Relaxed crystal structures

Y2CoAl4Si2 (I4/mmm), relaxed in r2SCAN:
{"group": "I4/mmm", "cell": {"a": 4.083, "c": 19.31}, "sites": [["Y", "4e", 0, 0, 0.1853], ["Co", "2a", 0, 0, 0], ["Al", "8g", 0, 0.5, 0.0662], ["Si", "4e", 0, 0, 0.3396]]}

KBaAl4Si4 (P4/mmm), relaxed in r2SCAN:
{"group": "P4/mmm", "cell": {"a": 4.066, "c": 14.217}, "sites": [["Ba", "1a", 0, 0, 0], ["K", "1d", 0.5, 0.5, 0.5], ["Al", "4i", 0, 0.5, 0.2444], ["Si", "2h", 0.5, 0.5, 0.1355], ["Si", "2g", 0, 0, 0.3506]]}

Ba2ZnAl3Si4 (P-4m2), no spin, relaxed in r2SCAN:
{"group": "P-4m2", "cell": {"a": 4.138, "c": 13.253}, "sites": [["Zn", "1a", 0, 0, 0], ["Al", "1b", 0.5, 0.5, 0], ["Al", "1c", 0.5, 0.5, 0.5], ["Al", "1d", 0, 0, 0.5], ["Ba", "2g", 0, 0.5, 0.2462], ["Si", "2g", 0, 0.5, 0.6112], ["Si", "2g", 0, 0.5, 0.8889]]}

BaAl2GeSi (I4mm), relaxed in r2SCAN:
{"group": "I4mm", "cell": {"a": 4.131, "c": 13.743}, "sites": [["Ba", "2a", 0, 0, 0], ["Al", "4b", 0, 0.5, 0.2478], ["Si", "2a", 0, 0, 0.6397], ["Ge", "2a", 0, 0, 0.3603]]}

BaAl2GeSi (P4/mmm), no spin, relaxed in r2SCAN:
{"group": "P4/mmm", "cell": {"a": 4.138, "c": 13.683}, "sites": [["Ba", "1a", 0, 0, 0], ["Ba", "1d", 0.5, 0.5, 0.5], ["Al", "4i", 0, 0.5, 0.2482], ["Si", "2h", 0.5, 0.5, 0.1401], ["Ge", "2g", 0, 0, 0.3609]]}

Ba2GaAl3Si4 (P-4m2), relaxed in r2SCAN:
{"group": "P-4m2", "cell": {"a": 4.177, "c": 13.143}, "sites": [["Ga", "1a", 0, 0, 0], ["Al", "1b", 0.5, 0.5, 0], ["Al", "1c", 0.5, 0.5, 0.5], ["Al", "1d", 0, 0, 0.5], ["Ba", "2g", 0, 0.5, 0.2497], ["Si", "2g", 0, 0.5, 0.6097], ["Si", "2g", 0, 0.5, 0.889]]}

Ba2Al5Si3 (P4mm), no spin, relaxed in r2SCAN:
{"group": "P4mm", "cell": {"a": 4.364, "c": 11.942}, "sites": [["Ba", "1a", 0, 0, 0], ["Ba", "1b", 0.5, 0.5, 0.4981], ["Al", "2c", 0.5, 0, 0.2623], ["Al", "2c", 0.5, 0, 0.7297], ["Si", "1b", 0.5, 0.5, 0.1475], ["Si", "1b", 0.5, 0.5, 0.8387], ["Al", "1a", 0, 0, 0.389], ["Si", "1a", 0, 0, 0.6115]]}

Ba2Al4GeSi3 (P4mm), relaxed in r2SCAN:
{"group": "P4mm", "cell": {"a": 4.131, "c": 13.633}, "sites": [["Ba", "1a", 0, 0, 0], ["Ba", "1b", 0.5, 0.5, 0.5036], ["Al", "2c", 0.5, 0, 0.2496], ["Al", "2c", 0.5, 0, 0.7516], ["Si", "1b", 0.5, 0.5, 0.1409], ["Si", "1b", 0.5, 0.5, 0.8603], ["Ge", "1a", 0, 0, 0.363], ["Si", "1a", 0, 0, 0.6429]]}
